Relaxed structures: Pm-3m VRh3(110) on Pnma Na2S5(011)

6 cells of VRh3(110) on 1 of Na2S5(011), with [001] along [100]; the film is strained by +0.5% and −3.1% in the plane and +0.7% along its normal. The learned potential PET-MAD placed the film on the substrate, for up to three pairs of terminations. DFT then relaxed up to 6 Å on each side of the interface, with the rest of the substrate held and the rest of the film rigid, and the same atoms of each slab alone.

The strained slab of Pm-3m VRh3(110) alone (90 Rh and 30 V atoms), relaxed in r2SCAN+rVV10:
120
Lattice="7.5733 0 0 0 15.488 0 0 0 25.6" pbc="T T F"
Rh 1.262 2.19 6.87
Rh 5.049 2.19 6.87
Rh 1.263 4.838 6.871
Rh 5.05 4.838 6.871
Rh 1.262 7.352 6.87
Rh 5.049 7.352 6.87
Rh 1.263 10.001 6.871
Rh 5.05 10.001 6.871
Rh 1.262 12.515 6.87
Rh 5.049 12.515 6.87
Rh 1.263 15.163 6.871
Rh 5.05 15.163 6.871
V 3.157 0.933 8.037
V 6.944 0.933 8.037
V 3.157 6.095 8.037
V 6.944 6.095 8.037
V 3.157 11.258 8.037
V 6.944 11.258 8.037
Rh 3.155 3.514 8.174
Rh 6.942 3.514 8.174
Rh 3.155 8.676 8.174
Rh 6.942 8.676 8.174
Rh 3.155 13.839 8.174
Rh 6.942 13.839 8.174
Rh 1.262 2.226 9.471
Rh 5.049 2.226 9.471
Rh 1.262 4.802 9.471
Rh 5.048 4.802 9.471
Rh 1.262 7.388 9.471
Rh 5.049 7.388 9.471
Rh 1.262 9.964 9.471
Rh 5.048 9.964 9.471
Rh 1.262 12.551 9.471
Rh 5.049 12.551 9.471
Rh 1.262 15.127 9.471
Rh 5.048 15.127 9.471
Rh 3.155 0.932 10.804
Rh 6.942 0.932 10.804
V 3.157 3.514 10.769
V 6.943 3.514 10.769
Rh 3.155 6.095 10.804
Rh 6.942 6.095 10.804
V 3.157 8.677 10.769
V 6.943 8.677 10.769
Rh 3.155 11.258 10.804
Rh 6.942 11.258 10.804
V 3.157 13.839 10.769
V 6.943 13.839 10.769
Rh 1.262 2.223 12.118
Rh 5.049 2.223 12.118
Rh 1.262 4.804 12.118
Rh 5.049 4.804 12.118
Rh 1.262 7.386 12.118
Rh 5.049 7.386 12.118
Rh 1.262 9.967 12.118
Rh 5.049 9.967 12.118
Rh 1.262 12.548 12.118
Rh 5.049 12.548 12.118
Rh 1.262 15.13 12.118
Rh 5.049 15.13 12.118
V 3.155 0.932 13.46
V 6.942 0.932 13.46
Rh 3.155 3.514 13.46
Rh 6.942 3.514 13.46
V 3.155 6.095 13.46
V 6.942 6.095 13.46
Rh 3.155 8.676 13.46
Rh 6.942 8.676 13.46
V 3.155 11.258 13.46
V 6.942 11.258 13.46
Rh 3.155 13.839 13.46
Rh 6.942 13.839 13.46
Rh 1.261 2.224 14.791
Rh 5.048 2.224 14.791
Rh 1.261 4.802 14.794
Rh 5.048 4.802 14.794
Rh 1.261 7.386 14.791
Rh 5.048 7.386 14.791
Rh 1.261 9.964 14.794
Rh 5.048 9.964 14.794
Rh 1.261 12.549 14.791
Rh 5.048 12.549 14.791
Rh 1.261 15.127 14.794
Rh 5.048 15.127 14.794
Rh 3.155 0.931 16.128
Rh 6.941 0.931 16.128
V 3.156 3.516 16.129
V 6.942 3.516 16.129
Rh 3.155 6.094 16.128
Rh 6.941 6.094 16.128
V 3.156 8.679 16.129
V 6.942 8.679 16.129
Rh 3.155 11.257 16.128
Rh 6.941 11.257 16.128
V 3.156 13.841 16.129
V 6.942 13.841 16.129
Rh 1.261 2.218 17.523
Rh 5.048 2.218 17.523
Rh 1.262 4.811 17.528
Rh 5.049 4.811 17.528
Rh 1.261 7.381 17.523
Rh 5.048 7.381 17.523
Rh 1.262 9.973 17.528
Rh 5.049 9.973 17.528
Rh 1.261 12.543 17.523
Rh 5.048 12.543 17.523
Rh 1.262 15.136 17.528
Rh 5.049 15.136 17.528
V 3.155 0.934 18.572
V 6.942 0.934 18.572
V 3.155 6.097 18.572
V 6.942 6.097 18.572
V 3.155 11.259 18.572
V 6.942 11.259 18.572
Rh 3.155 3.511 18.718
Rh 6.942 3.511 18.718
Rh 3.155 8.673 18.718
Rh 6.942 8.673 18.718
Rh 3.155 13.836 18.718
Rh 6.942 13.836 18.718
